Relaxed surfaces of In2Bi (P63/mmc)

Miller indices refer to the conventional cell with roughly a = 5.5 Å, c = 6.5 Å. A slab's termination, or an adsorbate's site, needn't be the most stable one. Unless it was free, the lattice is the bulk crystal's, which may come from another functional.

A (11-20) slab with O added as an adsorbate (6 Bi, 12 In and 1 O atoms), relaxed in RPBE with the first 12 atoms held:
19
Lattice="6.7495 0 0 0 9.7832 0 0 0 20.1083" pbc="T T F"
In 0 0 6.117
In 3.375 0 6.117
Bi 5.062 3.183 6.132
In 1.687 3.311 6.104
In 5.062 6.472 6.104
Bi 1.687 6.6 6.132
Bi 1.687 1.387 8.804
In 5.062 1.738 8.804
In 0 4.892 8.804
In 3.375 4.892 8.804
In 1.687 8.045 8.804
Bi 5.062 8.396 8.804
In 3.288 0.105 11.4
In 1.526 3.394 11.408
Bi 4.931 3.205 11.51
In 4.963 6.43 11.512
Bi 1.812 6.68 11.565
In 6.665 9.652 11.883
O 6.609 7.437 12.417

A (11-20) slab with CO added as an adsorbate (6 Bi, 1 C, 12 In and 1 O atoms), relaxed in RPBE with the first 12 atoms held:
20
Lattice="6.7495 0 0 0 9.7832 0 0 0 20.1083" pbc="T T F"
In 0 0 6.117
In 3.375 0 6.117
Bi 5.062 3.183 6.132
In 1.687 3.311 6.104
In 5.062 6.472 6.104
Bi 1.687 6.6 6.132
Bi 1.687 1.387 8.804
In 5.062 1.738 8.804
In 0 4.892 8.804
In 3.375 4.892 8.804
In 1.687 8.045 8.804
Bi 5.062 8.396 8.804
In 0 -0.001 11.509
In 3.375 0.001 11.509
Bi 5.064 3.164 11.478
In 1.689 3.321 11.475
In 5.062 6.46 11.477
Bi 1.688 6.618 11.479
C 5.133 7.155 15.892
O 5.267 8.12 16.485

A (11-20) slab (6 Bi and 12 In atoms), relaxed in RPBE with the first 12 atoms held:
18
Lattice="6.7495 0 0 0 9.7832 0 0 0 20.1083" pbc="T T F"
In 0 0 6.117
In 3.375 0 6.117
Bi 5.062 3.183 6.132
In 1.687 3.311 6.104
In 5.062 6.472 6.104
Bi 1.687 6.6 6.132
Bi 1.687 1.387 8.804
In 5.062 1.738 8.804
In 0 4.892 8.804
In 3.375 4.892 8.804
In 1.687 8.045 8.804
Bi 5.062 8.396 8.804
In 0 -0.001 11.509
In 3.375 0.001 11.509
Bi 5.064 3.164 11.478
In 1.689 3.321 11.475
In 5.062 6.46 11.477
Bi 1.688 6.618 11.479
